Relaxed structures: amorphous SiO2/HfO2 with an oxide layer of 75% Tl and 25% Sn

Each slab has the added oxide between SiO2 below and HfO2 above. Learned potentials melted, quenched and relaxed it. DFT then relaxed only its middle, for up to 12 steps.

A slab (Hf24O103Si24Sn2Tl6), relaxed in r2SCAN:
159
Lattice="10.5 0 0 0 10.5 0 0 0 29" pbc="T T F"
O 0.8 4.905 5.139
O 2.121 7.28 5.123
O 3.674 9.359 5.429
O 4.831 1.484 5.533
O 0.813 2.128 5.485
O 10.127 7.461 5.494
O 3.021 3.514 5.6
Si 0.868 6.426 5.707
O 6.137 9.443 5.764
Si 1.425 3.586 5.888
O 0.05 10.174 5.897
Si 4.831 10.38 6.007
Si 3.241 7.932 6.095
Si 4.372 2.923 6.289
O 5.405 4.219 6.273
O 4.287 6.705 6.28
Si 9.913 8.779 6.448
O 6.742 6.724 6.516
Si 0.687 0.964 6.635
O 8.355 8.876 6.678
Si 6.857 8.357 6.76
Si 5.452 5.758 6.886
O 1.055 6.288 7.326
O 2.126 0.716 7.377
O 1.073 3.748 7.463
O 2.691 8.242 7.613
O 4.603 10.493 7.599
O 4.023 2.496 7.832
O 10.264 1.556 7.858
O 0.096 8.623 7.91
Si 3.498 0.993 8.23
Si 1.317 7.613 8.216
O 6.269 8.581 8.246
O 5.309 5.519 8.493
Si 0.381 2.865 8.617
O 9.417 3.481 9.336
Sn 9.262 5.737 9.653
O 3.312 0.614 9.756
O 1.296 2.567 9.836
O 3.013 5.503 9.796
O 1.358 7.499 9.794
Si 6.033 8.515 9.834
Si 4.561 5.962 9.853
O 4.688 7.593 9.983
O 7.536 1.803 10.388
O 6.055 10.056 10.391
Tl 0.93 0.398 10.463
Si 1.78 6.164 10.64
Si 8.644 2.946 10.733
O 0.404 5.347 10.762
O 7.128 7.765 10.83
O 7.881 4.421 10.984
O 5.319 5.165 11.054
Si 7.032 0.521 11.267
O 8.355 10.201 11.755
Tl 3.501 9.955 11.869
Si 6.598 4.838 11.965
O 2.452 6.726 11.985
O 9.424 2.523 12.052
Si 6.684 7.663 12.456
O 6.152 1.034 12.554
O 5.203 8.16 12.618
O 7.036 6.115 12.821
O 3.995 2.548 12.859
O 6.418 3.59 12.957
O 1.52 1.873 13.134
O 2.141 4.463 13.195
Si 8.741 9.58 13.235
Si 5.507 2.307 13.342
O 10.109 8.711 13.379
Si 2.456 6.045 13.461
O 7.563 8.524 13.525
Si 2.603 2.975 13.587
Hf 10.185 1.861 13.836
O 8.86 0.363 14.201
O 1.199 6.757 14.186
O 3.805 6.266 14.257
Si 0.22 7.916 14.697
Tl 4.548 8.521 14.816
O 5.482 2.162 14.957
O 9.916 3.329 15.072
O 2.771 2.939 15.229
O 1.032 8.987 15.6
O 0.611 1.184 15.704
O 9.629 7.193 15.651
Tl 7.832 2.797 16.135
O 1.014 5.005 16.466
Hf 4.236 2.308 16.599
Tl 3.45 5.905 16.634
Hf 0.843 2.999 16.67
O 7.88 5.072 16.731
O 3.069 0.696 16.99
Hf 9.873 5.829 17.06
Hf 1.016 10.275 17.078
Tl 7.679 10.498 17.493
O 5.569 1.022 17.567
O 2.714 3.227 17.775
O 5.718 3.44 17.824
O 9.748 3.741 17.865
O 9.615 9.497 17.881
O 2.461 9.006 18.043
O 5.979 9.028 17.984
O 0.384 1.484 18.303
Hf 4.244 10.107 18.341
Sn 6.938 5.019 18.459
O 0.247 6.921 18.535
O 5.441 6.165 18.901
O 8.021 6.749 18.986
O 7.837 1.421 19.217
O 2.622 5.859 19.285
Hf 9.594 2.55 19.457
Hf 9.479 8.175 19.488
Hf 5.891 2.194 19.552
Hf 2.597 3.97 19.584
Hf 2.267 7.74 19.581
Hf 6.168 7.834 19.596
O 4.472 0.851 19.83
O 7.693 3.832 19.935
O 4.206 8.616 19.953
O 0.69 3.696 20.14
O 4.459 3.655 20.144
O 7.751 9.059 20.125
O 0.745 8.942 20.16
O 2.525 2.49 21.721
O 6.022 2.491 21.723
O 9.524 2.486 21.725
O 2.525 7.738 21.737
O 6.023 7.739 21.737
O 9.524 7.735 21.736
O 2.524 5.016 21.922
O 6.03 5.016 21.927
O 9.527 5.014 21.923
O 2.525 10.264 21.925
O 6.027 10.264 21.927
O 9.525 10.259 21.93
Hf 0.775 3.901 22.207
Hf 4.276 3.904 22.207
Hf 7.777 3.902 22.21
Hf 0.776 9.149 22.221
Hf 7.774 9.149 22.223
Hf 4.275 9.151 22.221
Hf 2.526 1.24 23.306
Hf 6.026 1.24 23.308
Hf 9.526 1.235 23.309
Hf 2.526 6.483 23.316
Hf 6.027 6.485 23.318
Hf 9.527 6.482 23.316
O 0.776 0.092 23.739
O 4.276 0.093 23.737
O 7.776 0.09 23.742
O 0.778 2.53 23.678
O 4.272 2.532 23.678
O 7.771 2.529 23.68
O 0.775 5.336 23.738
O 4.275 5.337 23.736
O 7.781 5.335 23.741
O 0.776 7.777 23.692
O 4.274 7.777 23.692
O 7.771 7.776 23.694

A slab (Hf24O103Si24Sn2Tl6), relaxed in r2SCAN:
159
Lattice="10.5 0 0 0 10.5 0 0 0 29" pbc="T T F"
O 8.537 1.519 5.124
O 7.318 6.586 5.226
O 7.627 9.33 5.161
O 8.149 4.062 5.399
O 9.685 7.836 5.356
O 0.241 3.421 5.467
O 1.026 5.926 5.63
Si 9.214 2.897 5.783
O 5.529 4.662 5.771
Si 8.112 7.9 5.791
Si 7.677 0.293 5.855
O 2.837 4.144 6.018
Si 7.079 5.138 5.961
Si 0.442 7.311 6.209
O 6.146 0.677 6.288
Si 1.261 4.443 6.268
O 1.574 8.473 6.475
Si 4.309 4.074 6.697
O 4.557 2.524 7.009
O 8.451 0.153 7.273
O 9.367 2.627 7.381
O 7.882 7.853 7.412
Si 5.653 1.527 7.608
O 7.405 5.312 7.553
O 10.353 6.924 7.66
O 3.285 7.091 7.773
O 0.984 4.418 7.888
Si 2.449 8.462 7.859
Si 8.473 1.536 8.141
O 4.376 4.827 8.131
O 7.002 2.208 8.211
O 3.362 9.729 8.206
Si 7.291 6.694 8.401
O 5.745 7.101 8.549
Si 4.351 6.326 8.707
O 4.842 1.042 8.914
O 1.39 8.398 9.119
Si 0.052 7.491 9.152
Si 0.869 4.682 9.532
Si 3.79 0.012 9.569
O 9.153 1.311 9.613
O 7.975 6.278 9.814
O 9.321 8.343 9.778
O 0.257 6.127 9.968
O 10.348 3.579 10.082
O 2.32 0.323 10.215
O 4.097 6.38 10.275
O 2.192 4.695 10.515
Si 8.188 7.607 10.715
O 6.663 8.157 10.729
O 4.781 9.926 10.709
Si 9.857 2.224 10.777
Si 3.163 5.699 11.409
Si 1.234 0.049 11.462
O 0.691 1.603 11.535
Si 5.86 9.201 11.672
O 10.206 9.885 11.744
O 8.783 2.486 11.935
O 2.549 7.056 12.126
O 8.725 7.791 12.236
O 7.24 9.951 12.3
O 2.242 9.734 12.44
O 4.021 4.88 12.494
Sn 6.125 5.011 12.487
Si 8.846 9.411 12.58
O 4.776 8.579 12.759
Si 3.088 8.388 12.941
O 6.637 3.161 13.337
Si 8.229 2.9 13.411
O 9.077 4.228 13.871
Tl 1.198 2.983 14.054
O 9.077 9.655 14.139
O 8.507 1.686 14.451
O 6.565 5.664 14.509
O 2.742 8.266 14.482
O 0.484 0.855 14.956
Si 9.435 0.477 15.069
Sn 8.509 5.597 15.257
Tl 1.973 6.153 15.403
Tl 5.559 2.132 15.543
O 10.021 6.8 15.593
Tl 6.359 9.115 15.728
Tl 2.62 10.31 15.669
Hf 5.6 5.827 16.345
O 8.899 0.11 16.546
O 4.566 4.133 16.547
O 4.372 7.278 16.541
O 7.429 6.927 16.591
O 8.43 4.353 16.785
Tl 9.385 7.411 17.669
O 0.161 2.196 18.246
O 2.893 2.128 18.322
O 10.489 5.593 18.348
O 2.896 5.691 18.338
O 2.79 9.22 18.291
O 10.405 9.189 18.331
O 5.363 9.254 18.349
O 5.36 2.055 18.356
O 8.13 2.162 18.407
O 5.511 5.71 18.387
Hf 9.409 0.555 18.468
Hf 9.367 3.829 18.467
Hf 4.024 3.888 18.583
Hf 3.965 7.492 18.586
Hf 3.971 0.419 18.809
O 7.756 7.455 19.455
O 7.835 0.121 19.684
Hf 6.69 2.175 19.794
O 7.858 4.184 19.79
Hf 1.458 2.201 19.874
Hf 1.379 5.712 19.855
Hf 6.72 5.78 19.949
Hf 1.299 9.095 19.874
Hf 6.614 9.096 19.899
O 2.559 3.931 20.066
O 2.555 7.453 20.065
O 2.569 0.406 20.2
O 0.045 0.461 20.27
O 0.044 3.857 20.315
O 5.333 3.886 20.259
O 5.263 7.428 20.325
O 5.334 0.437 20.355
O 0.11 7.42 20.393
O 1.204 2.164 21.996
O 6.451 2.169 21.975
O 1.202 5.668 21.999
O 6.449 5.673 21.978
O 1.203 9.171 21.997
O 6.449 9.18 21.974
O 3.922 2.171 22.179
O 9.176 2.166 22.183
O 3.92 5.672 22.175
O 9.177 5.669 22.186
O 3.92 9.172 22.177
O 9.176 9.168 22.181
Hf 5.039 0.422 22.458
Hf 10.294 0.417 22.478
Hf 5.038 3.922 22.459
Hf 10.291 3.917 22.48
Hf 5.037 7.424 22.456
Hf 10.292 7.42 22.48
Hf 2.458 2.168 23.578
Hf 7.699 2.167 23.564
Hf 2.459 5.67 23.578
Hf 7.699 5.67 23.565
Hf 2.458 9.17 23.579
Hf 7.7 9.171 23.562
O 6.407 0.426 23.934
O 6.406 3.924 23.932
O 6.407 7.429 23.928
O 1.163 0.421 23.955
O 3.607 0.419 23.995
O 8.849 0.416 23.997
O 1.161 3.919 23.955
O 3.606 3.921 23.993
O 8.845 3.917 23.996
O 1.163 7.421 23.955
O 3.607 7.42 23.994
O 8.847 7.42 23.998

A slab (Hf24O103Si24Sn2Tl6), relaxed in r2SCAN:
159
Lattice="10.5 0 0 0 10.5 0 0 0 29" pbc="T T F"
O 0.289 7.352 5.17
O 8.168 8.371 5.169
O 7.539 0.433 5.329
O 5.524 9.154 5.3
O 8.546 5.795 5.378
O 2.95 8.216 5.375
O 7.878 3.098 5.704
Si 9.219 7.242 5.703
Si 7.068 9.426 5.77
O 3.415 0.221 6.031
Si 4.06 9.236 6.03
O 9.895 1.526 6.097
O 10.325 4.081 6.075
Si 1.636 7.568 6.097
Si 8.265 1.59 6.206
O 1.94 2.366 6.224
Si 8.732 4.411 6.197
Si 0.412 2.685 6.64
O 2.099 6.208 6.869
Si 2.875 1.327 7.075
O 9.375 7.399 7.321
O 1.203 8.597 7.286
O 7.112 9.356 7.402
O 4.313 8.902 7.581
O 4.19 2.051 7.72
O 8.316 4.594 7.741
O 7.849 1.303 7.784
O 9.588 9.929 8.034
Si 10.303 8.498 8.084
O 1.874 0.763 8.265
O 0.317 2.795 8.269
O 5.764 4.244 8.27
O 3.12 4.274 8.295
Si 2.657 5.803 8.344
Si 8.041 10.284 8.37
Si 4.426 3.384 8.623
O 3.954 6.67 8.8
Si 7.235 4.476 8.9
Si 4.347 8.219 9.034
Si 0.92 1.678 9.271
O 1.547 6.028 9.511
O 10.486 8.141 9.624
O 7.521 5.862 9.685
O 5.736 8.279 9.859
O 3.193 8.954 9.901
O 7.673 9.989 9.906
O 7.492 3.32 10.007
O 4.574 3.002 10.176
O 10.236 1.111 10.259
O 1.974 2.307 10.331
Si 0.692 6.986 10.493
Si 6.965 8.813 10.79
Si 8.36 6.14 11.046
O 9.997 6.075 11.114
O 7.984 7.671 11.306
O 4.95 0.69 11.432
Si 2.652 9.047 11.415
Si 4.775 2.291 11.598
Si 7.532 3.417 11.627
O 1.601 7.794 11.602
O 2.073 0.033 11.705
Si 2.06 1.668 11.819
Si 9.826 1.281 11.877
O 8.704 2.45 12.104
O 7.853 4.968 12.076
O 6.46 9.325 12.222
O 6.087 2.986 12.26
O 3.377 2.383 12.472
O 3.886 8.917 12.461
O 0.681 1.982 12.598
Si 5.083 10.042 12.604
O 9.4 10.471 12.635
O 5.08 0.134 14.056
Tl 1.684 5.594 14.524
Tl 9.451 0.123 14.924
O 5.094 2.889 15.076
Tl 8.977 3.655 15.627
Tl 8.796 7.337 15.592
Tl 2.658 8.695 15.702
Sn 5.342 1.052 15.781
Tl 2.065 2.511 15.787
Sn 5.356 4.609 15.906
O 7.108 5.434 16.109
O 3.684 5.565 16.126
O 7.131 0.442 16.21
O 10.457 5.574 16.155
O 3.511 0.461 16.282
O 5.319 1.63 17.927
O 5.372 4.279 17.898
O 1.87 4.315 17.964
O 8.826 4.321 18.019
O 1.881 6.854 18.021
O 8.794 6.852 18.031
O 1.785 9.583 17.992
O 8.95 9.575 18.013
O 1.765 1.596 18.105
O 8.95 1.579 18.112
O 5.362 6.784 18.138
O 5.326 9.636 18.057
Hf 0.129 5.519 18.196
Hf 7.202 0.238 18.293
Hf 3.534 5.587 18.321
Hf 3.561 0.253 18.4
Hf 7.14 5.566 18.383
Hf 0.092 0.27 18.52
Hf 5.357 2.906 19.549
Hf 1.848 2.993 19.583
Hf 8.852 2.956 19.58
Hf 1.829 8.155 19.583
Hf 5.353 8.206 19.564
Hf 8.871 8.174 19.582
O 0.107 4.062 19.745
O 3.643 4.078 19.742
O 7.056 4.072 19.789
O 3.559 9.288 19.815
O 7.134 9.284 19.761
O 0.112 9.335 19.924
O 3.634 1.546 20
O 7.062 1.529 19.96
O 0.098 6.789 19.954
O 3.553 6.787 20.02
O 7.145 6.788 20.039
O 0.11 1.551 20.086
O 1.853 2.685 21.702
O 5.349 2.682 21.701
O 8.852 2.68 21.701
O 1.845 7.934 21.696
O 5.352 7.931 21.698
O 8.854 7.931 21.698
O 1.852 0.159 21.893
O 5.351 0.155 21.89
O 8.852 0.155 21.889
O 1.85 5.407 21.892
O 5.352 5.406 21.892
O 8.852 5.402 21.888
Hf 0.102 1.275 22.183
Hf 3.602 1.276 22.184
Hf 7.102 1.273 22.183
Hf 0.1 6.525 22.18
Hf 3.601 6.523 22.18
Hf 7.103 6.522 22.181
Hf 1.851 3.94 23.285
Hf 5.351 3.938 23.284
Hf 8.852 3.938 23.283
Hf 1.85 9.188 23.281
Hf 5.351 9.188 23.28
Hf 8.852 9.187 23.281
O 3.597 7.898 23.648
O 0.102 2.647 23.656
O 3.602 2.648 23.657
O 7.101 2.646 23.652
O 0.099 5.089 23.71
O 3.601 5.09 23.71
O 7.103 5.089 23.711
O 0.101 7.896 23.654
O 7.103 7.896 23.651
O 0.1 10.339 23.71
O 3.602 10.338 23.71
O 7.1 10.337 23.709

A slab (Hf24O103Si24Sn2Tl6), relaxed in r2SCAN:
159
Lattice="10.5 0 0 0 10.5 0 0 0 29" pbc="T T F"
O 8.62 4.161 5.228
O 5.714 4.137 5.421
O 0.747 5.16 5.386
O 2.702 7.331 5.514
O 5.277 7.773 5.7
O 3.892 2.138 5.848
O 7.341 6.293 5.838
Si 7.195 4.681 5.899
Si 10.064 4.243 6.048
O 3.81 9.864 6.026
O 3.202 4.806 6.137
Si 2.022 5.938 6.103
Si 4.367 3.67 6.271
Si 3.845 8.242 6.268
O 0.061 2.708 6.397
O 7.486 8.92 6.486
Si 6.628 7.547 6.554
O 9.301 0.423 6.667
Si 3.911 0.792 6.806
Si 8.727 9.537 7.318
O 7.202 4.192 7.437
O 9.757 8.275 7.4
Si 9.943 1.676 7.521
O 9.688 4.899 7.499
O 1.394 6.51 7.486
O 2.667 0.768 7.817
O 5.21 1.019 7.802
O 4.679 3.568 7.86
O 3.847 7.892 7.872
O 6.277 7.185 8.121
Si 0.535 7.675 8.206
Si 8.517 4.153 8.356
O 8.979 2.593 8.473
O 1.433 8.998 8.45
O 0.371 0.977 8.653
Si 5.148 2.332 8.789
O 8.257 10.079 8.768
Si 1.675 0.043 8.854
Si 4.896 7.31 8.979
O 6.542 2.65 9.571
O 0.028 7.037 9.602
O 8.247 5.014 9.655
O 4.282 5.987 9.704
O 4.06 2.17 9.958
O 5.027 8.366 10.142
O 2.134 0.068 10.445
Si 8.225 10.267 10.361
O 1.873 5.646 10.891
O 9.495 9.449 10.896
O 8.263 1.293 10.951
Si 0.508 6.478 11.033
O 6.849 9.807 10.992
Si 7.101 2.414 11.088
Si 8.34 5.103 11.245
Si 3.51 5.736 11.15
Si 4.225 2.662 11.496
Si 5.529 9.051 11.486
O 3.958 4.23 11.64
O 9.876 5.449 11.635
O 7.949 3.623 11.778
O 7.283 6.161 11.797
Si 2.895 0.179 11.92
O 4.397 10.106 11.871
O 5.748 2.257 11.985
Tl 0.285 2.424 12.019
O 0.565 7.747 12.075
O 3.095 1.794 12.263
O 3.757 6.828 12.253
Si 9.872 8.872 12.367
O 6.015 8.211 12.773
O 8.636 8.024 12.974
Si 7.243 7.183 13.081
O 2.193 10.043 13.201
O 10.169 10.101 13.315
Tl 2.461 7.459 14.024
O 0.759 2.168 14.486
O 7.122 6.493 14.501
Sn 0.967 0.203 14.783
Tl 7.753 4.031 15.16
Tl 4.363 2.577 15.522
Tl 5.248 7.947 15.647
Tl 9.446 7.697 15.699
O 2.577 0.222 15.977
O 9.991 10.192 16.003
Hf 0.862 3.335 16.14
O 2.557 4.339 16.136
O 9.9 4.637 16.105
O 0.571 1.749 17.444
O 4.718 1.251 17.73
O 4.59 6.501 17.721
O 1.009 6.563 17.75
O 7.927 1.275 17.787
O 7.959 6.52 17.79
O 4.64 9.251 17.838
O 7.893 9.264 17.797
O 4.656 3.998 17.864
O 7.899 4.036 17.898
Hf 2.92 10.461 17.946
Hf 9.706 0.086 17.972
O 1.085 9.49 18.032
O 0.993 4.124 18.116
Hf 2.801 5.272 18.069
Hf 9.717 5.333 18.156
Sn 6.325 0.081 18.291
Hf 6.274 5.324 18.32
O 2.686 1.532 19.231
Hf 1.033 7.93 19.326
Hf 0.932 2.603 19.403
Hf 4.519 2.646 19.358
Hf 8.011 2.635 19.38
Hf 4.502 7.88 19.396
Hf 8.033 7.926 19.373
O 2.785 6.763 19.531
O 9.757 1.478 19.591
O 9.767 6.791 19.585
O 6.259 1.539 19.738
O 6.26 6.763 19.702
O 9.689 9.291 19.736
O 2.858 4.037 19.786
O 9.685 4.04 19.811
O 2.884 9.281 19.794
O 6.251 4.042 19.876
O 6.277 9.274 19.859
O 1.014 2.883 21.491
O 4.513 2.889 21.489
O 8.021 2.883 21.491
O 1.018 8.133 21.499
O 4.516 8.137 21.497
O 8.025 8.132 21.5
O 1.013 0.16 21.694
O 4.515 0.163 21.689
O 8.018 0.159 21.693
O 1.016 5.411 21.692
O 4.517 5.415 21.684
O 8.018 5.412 21.689
Hf 2.767 4.301 21.973
Hf 6.266 4.302 21.972
Hf 9.767 4.298 21.977
Hf 2.764 9.549 21.982
Hf 6.265 9.55 21.981
Hf 9.767 9.547 21.985
Hf 1.014 1.638 23.079
Hf 4.514 1.638 23.073
Hf 8.015 1.636 23.077
Hf 1.017 6.884 23.084
Hf 4.518 6.885 23.079
Hf 8.02 6.883 23.082
O 2.764 2.933 23.448
O 6.263 2.932 23.443
O 2.765 0.492 23.504
O 6.263 0.492 23.502
O 9.763 0.49 23.507
O 9.764 2.932 23.453
O 2.77 5.738 23.501
O 6.267 5.739 23.5
O 9.766 5.737 23.505
O 2.765 8.181 23.455
O 6.268 8.181 23.453
O 9.77 8.179 23.462

A slab (Hf24O103Si24Sn2Tl6), relaxed in r2SCAN:
159
Lattice="10.5 0 0 0 10.5 0 0 0 29" pbc="T T F"
O 6.755 5.609 5.13
O 3.919 6.022 5.12
O 9.316 6.219 5.138
O 10.026 8.776 5.137
O 8.464 3.611 5.305
O 1.366 6.71 5.303
O 8.96 0.891 5.519
Si 8.218 5.173 5.704
Si 10.4 7.28 5.705
O 2.693 2.35 5.817
Si 5.292 5.45 5.804
O 5.055 3.831 5.871
O 0.951 0.298 5.984
Si 9.948 10.167 5.987
Si 8.991 2.382 6.224
Si 2.692 6.386 6.155
O 4.995 1.237 6.512
Si 4.161 2.634 6.489
O 0.071 2.704 6.496
Si 1.38 1.749 6.583
O 3.12 7.67 7.049
O 5.299 9.043 7.123
O 2.547 5.173 7.248
O 5.401 6.365 7.171
O 8.339 5.241 7.323
O 10.437 7.407 7.335
O 9.418 9.768 7.485
Si 5.199 0.071 7.638
O 8.08 2.36 7.577
Si 4.609 7.704 7.706
O 3.86 3.095 8.011
O 1.715 1.569 8.146
O 6.625 0.3 8.345
Si 9.597 8.398 8.335
O 3.906 0.121 8.616
Si 3.162 4.442 8.575
O 8.208 7.57 8.604
Si 7.476 1.558 8.809
Si 8.342 5.941 8.763
Si 2.626 0.859 9.286
O 4.442 7.867 9.304
O 4.427 5.009 9.467
O 6.956 5.529 9.464
O 1.941 4.321 9.6
O 8.732 1.107 9.69
O 6.468 2.425 9.736
O 9.508 5.394 9.753
O 10.125 8.772 9.809
O 1.721 10.224 9.981
Si 5.729 5.279 10.432
O 3.022 1.878 10.457
Si 4.045 7.421 10.809
Si 0.477 9.702 10.838
O 2.717 6.492 10.853
Si 2.168 4.987 11.07
Si 9.131 1.624 11.163
O 9.796 3.092 11.151
Si 9.719 4.748 11.268
O 5.328 6.578 11.335
Si 6.341 2.573 11.353
O 6.152 4.167 11.532
O 10.13 0.404 11.588
O 0.731 5.124 11.747
O 3.665 8.615 11.843
O 3.177 4.022 11.916
O 7.693 1.853 11.972
Si 3.421 2.365 11.956
O 0.993 8.675 11.974
O 5.027 1.966 12.06
O 8.731 5.311 12.374
Si 2.367 8.429 12.842
Tl 8.882 7.695 12.894
O 2.628 1.778 13.187
O 2.34 6.995 13.648
Tl 0.77 3.003 14.073
O 2.301 9.411 14.124
Tl 7.398 0.538 14.682
O 9.824 1.036 14.677
Tl 8.138 4.391 14.812
Tl 3.55 4.998 14.816
O 10.195 7.633 15.154
Tl 3.571 0.616 15.332
Sn 1.66 7.869 15.438
O 2.16 6.186 16.419
Hf 10.174 1.089 16.541
O 7.559 9.257 16.484
O 1.406 2.225 16.55
O 7.912 6.173 16.695
Hf 9.093 7.926 16.838
O 2.346 9.146 16.795
O 8.483 2.09 17.055
O 10.152 9.696 17.2
O 0.25 7.433 17.999
O 5.768 0.686 18.242
O 0.336 4.197 18.227
O 5.498 7.805 18.249
O 6.079 4.008 18.313
Hf 1.53 5.919 18.382
Hf 6.949 6.151 18.426
Sn 6.862 9.414 18.372
O 0.841 0.833 18.544
Hf 1.725 2.709 18.49
Hf 1.359 9.148 18.545
Hf 7.237 2.204 18.594
O 3.024 4.491 18.66
O 8.063 7.851 18.74
O 8.141 0.265 19.177
O 2.587 7.402 19.201
O 3.449 2.219 19.454
O 3.265 9.733 19.529
O 8.18 5.333 19.651
Hf 4.662 4.027 19.759
Hf 4.566 0.654 19.925
O 8.671 2.575 19.883
Hf 4.356 7.88 19.893
Hf 9.896 0.777 19.996
Hf 9.782 4.333 19.992
O 5.34 5.962 20.142
O 0.719 5.716 20.347
O 5.791 9.431 20.336
O 5.852 2.388 20.37
O 0.658 2.542 20.357
O 0.44 9.57 20.365
O 4.616 0.698 22.026
O 9.867 0.703 22.024
O 4.62 4.198 22.026
O 9.87 4.204 22.025
O 4.622 7.703 22.029
O 9.873 7.696 22.027
O 1.891 0.697 22.22
O 7.141 0.699 22.223
O 1.895 4.198 22.222
O 7.145 4.199 22.221
O 1.9 7.697 22.22
O 7.147 7.696 22.222
Hf 0.777 2.448 22.507
Hf 6.027 2.449 22.51
Hf 0.779 5.949 22.511
Hf 6.031 5.948 22.511
Hf 0.78 9.446 22.507
Hf 6.028 9.447 22.511
Hf 3.362 0.696 23.609
Hf 8.612 0.699 23.608
Hf 3.363 4.196 23.61
Hf 8.614 4.199 23.61
Hf 3.366 7.697 23.612
Hf 8.616 7.697 23.61
O 2.213 2.446 24.036
O 4.654 2.447 23.979
O 7.464 2.45 24.037
O 9.904 2.451 23.976
O 2.216 5.948 24.04
O 4.657 5.946 23.98
O 7.467 5.948 24.039
O 9.908 5.948 23.982
O 2.215 9.446 24.036
O 4.657 9.449 23.984
O 7.466 9.447 24.037
O 9.906 9.45 23.975

A slab (Hf24O103Si24Sn2Tl6), relaxed in r2SCAN:
159
Lattice="10.5 0 0 0 10.5 0 0 0 29" pbc="T T F"
O 10.09 9.16 5.211
O 9.346 1.275 5.295
O 10.116 6.56 5.28
O 9.196 4.045 5.426
O 2.081 8.043 5.52
Si 0.441 7.893 5.792
O 7.469 5.895 5.961
Si 9.2 10.285 5.987
Si 9.087 5.543 6.072
O 4.703 9.292 6.111
O 7.614 9.796 6.083
Si 9.341 2.633 6.216
O 5.853 1.203 6.277
O 4.55 5.86 6.267
Si 3.198 8.731 6.592
Si 6.062 10.117 6.622
O 5.995 3.833 6.738
Si 6.083 5.442 6.734
O 0.166 2.857 7.118
Si 6.465 2.39 7.22
O 8.076 2.392 7.195
O 2.293 9.936 7.187
O 0.282 7.858 7.434
O 10.027 10.475 7.392
O 1.754 5.787 7.535
Si 3.392 6.002 7.468
O 9.614 5.577 7.648
O 3.493 7.612 7.745
Si 1.002 10.329 8.086
O 6.267 6.156 8.177
Si 0.398 6.431 8.244
O 6.15 9.936 8.239
O 3.85 4.76 8.438
O 1.461 1.271 8.668
O 6.029 2.026 8.738
Si 0.568 2.601 8.66
O 1.478 3.775 9.271
Si 6.212 0.584 9.415
O 0.945 9.398 9.415
O 9.807 2.284 9.651
Si 2.975 4.24 9.7
Si 6.269 6.339 9.78
O 0.445 6.455 9.851
Tl 8.684 8.668 10.028
O 7.654 0.718 10.207
O 7.851 6.197 10.251
O 4.983 0.228 10.352
O 5.605 7.683 10.429
O 3.672 3.048 10.533
O 7.541 3.315 10.49
Si 8.535 2.071 10.628
O 5.842 5.054 10.639
O 2.814 5.579 10.598
Si 1.256 9.397 11.023
Si 1.532 6.408 11.103
Si 7.54 4.816 11.16
O 2.485 10.421 11.319
O 1.887 7.935 11.403
Si 4.054 0.034 11.641
O 9.122 4.75 11.803
O 10.397 9.653 11.798
Si 3.646 2.886 12.146
Si 5.703 8.025 12.066
O 8.888 1.917 12.243
O 7.193 8.444 12.437
O 4.623 9.233 12.42
O 4.184 1.403 12.527
O 1.125 5.698 12.504
O 2.127 3.18 12.652
O 6.994 4.844 12.811
O 4.52 4.005 12.881
O 5.137 6.725 12.917
Si 5.485 5.207 13.334
Sn 8.916 3.609 13.37
Tl 8.832 10.172 13.446
Si 1.504 4.435 13.479
Tl 8.994 7.048 13.971
O 0.167 3.911 14.195
O 2.472 4.969 14.686
O 7.932 3.681 15.031
O 5.447 5.035 14.979
Tl 1.421 0.734 15.088
Tl 4.551 10.153 15.246
O 3.587 2.069 15.423
Sn 4.049 3.816 15.978
Tl 7.582 1.262 16.136
O 9.998 1.696 16.102
O 7.463 6.905 16.111
O 0.289 7.463 16.123
Hf 1.79 6.195 16.262
O 3.23 7.554 16.296
Hf 7.16 4.933 16.397
O 0.765 4.61 17.176
O 5.653 3.855 17.298
O 3.265 4.957 17.384
Hf 10.326 2.842 17.627
O 8.602 4.046 17.612
O 8.799 9.326 17.614
O 5.406 8.995 17.79
Hf 7.282 7.923 17.896
O 1.742 9.634 17.852
Hf 0.114 8.233 17.998
Hf 3.483 8.012 18.217
O 1.724 2.553 18.432
O 6.851 5.989 18.386
O 1.653 6.811 18.417
O 9.133 6.967 18.678
O 7.046 0.963 18.847
O 3.841 1.084 18.848
O 10.206 1.261 18.987
Hf 1.885 4.589 18.989
O 4.395 6.598 19.142
Hf 1.954 0.56 19.242
Hf 5.238 4.824 19.196
Hf 8.63 5.13 19.337
Hf 5.37 10.461 19.304
Hf 8.735 10.491 19.356
O 10.434 4.147 19.689
O 3.578 3.891 19.825
O 7.122 8.999 19.775
O 10.438 9.221 19.804
O 3.519 9.29 19.819
O 7.012 3.997 19.871
O 5.289 5.149 21.422
O 1.773 5.152 21.42
O 8.777 5.155 21.423
O 1.778 10.405 21.423
O 5.289 10.399 21.427
O 8.789 10.404 21.425
O 1.778 2.629 21.614
O 5.281 2.623 21.611
O 8.779 2.628 21.616
O 1.784 7.879 21.61
O 5.286 7.876 21.615
O 8.785 7.877 21.62
Hf 0.027 3.747 21.904
Hf 3.53 3.742 21.901
Hf 7.03 3.746 21.906
Hf 0.034 8.999 21.907
Hf 3.535 8.995 21.907
Hf 7.037 8.995 21.909
Hf 1.779 1.162 23.005
Hf 5.282 1.161 23.006
Hf 8.781 1.161 23.006
Hf 1.781 6.412 23
Hf 5.283 6.409 23.003
Hf 8.783 6.409 23.008
O 0.029 2.313 23.433
O 3.53 2.311 23.431
O 7.027 2.312 23.435
O 0.028 5.121 23.376
O 3.531 5.12 23.366
O 7.032 5.12 23.379
O 0.037 7.562 23.433
O 3.531 7.559 23.432
O 7.031 7.561 23.437
O 0.034 10.371 23.381
O 3.531 10.37 23.374
O 7.038 10.371 23.378
